Relaxed structures from a DFT study of gaseous Ir(MeCp)(CO); name: carbonyl(methylcyclopentadienyl)iridium

They can include metastable forms and fragments. An ion may have rearranged or come apart. Learned potentials proposed many of the starting structures.

The neutral form of Ir(MeCp)(CO) (7 C, 7 H, 1 Ir and 1 O atoms, triplet), relaxed in ωB97X-D3(BJ):
16
pbc="F F F"
Ir 0.605 1.32 -0.023
C 0.522 -0.902 -0.455
C -0.775 -0.47 -0.033
C -2.047 -0.578 -0.821
C -0.643 0.033 1.306
C 0.727 -0.113 1.71
C 1.446 -0.685 0.619
H 0.757 -1.334 -1.427
H -2.535 -1.548 -0.629
H -2.752 0.219 -0.542
H -1.848 -0.501 -1.899
H -1.458 0.409 1.924
H 1.145 0.163 2.677
H 2.51 -0.917 0.607
C 1.79 2.213 -1.152
O 2.556 2.691 -1.864

The cation of Ir(MeCp)(CO) (7 C, 7 H, 1 Ir and 1 O atoms, charge +1, doublet), relaxed in ωB97X-D3(BJ):
16
pbc="F F F"
Ir 0.056 1.463 0.349
C 0.987 -0.443 0.633
C -0.185 -0.561 -0.248
C -0.173 -1.07 -1.653
C -1.343 -0.25 0.548
C -0.887 0.123 1.849
C 0.532 -0.065 1.927
H 2.016 -0.666 0.348
H -0.257 -2.169 -1.63
H -1.021 -0.673 -2.228
H 0.766 -0.815 -2.164
H -2.376 -0.25 0.197
H -1.522 0.467 2.668
H 1.159 0.127 2.799
C 0.877 2.208 -1.223
O 1.373 2.575 -2.173

The anion of Ir(MeCp)(CO) (7 C, 7 H, 1 Ir and 1 O atoms, charge -1, doublet), relaxed in ωB97X-D3(BJ):
16
pbc="F F F"
Ir 1.017 1.109 -0.029
C 0.609 -1.086 -0.294
C -0.634 -0.403 -0.022
C -1.831 -0.36 -0.929
C -0.571 0.092 1.323
C 0.725 -0.23 1.838
C 1.44 -1.001 0.867
H 0.847 -1.615 -1.218
H -2.494 -1.232 -0.773
H -2.418 0.555 -0.752
H -1.518 -0.353 -1.984
H -1.362 0.628 1.846
H 1.097 0.042 2.827
H 2.436 -1.425 0.984
C 1.255 2.263 -1.39
O 1.402 3.016 -2.294
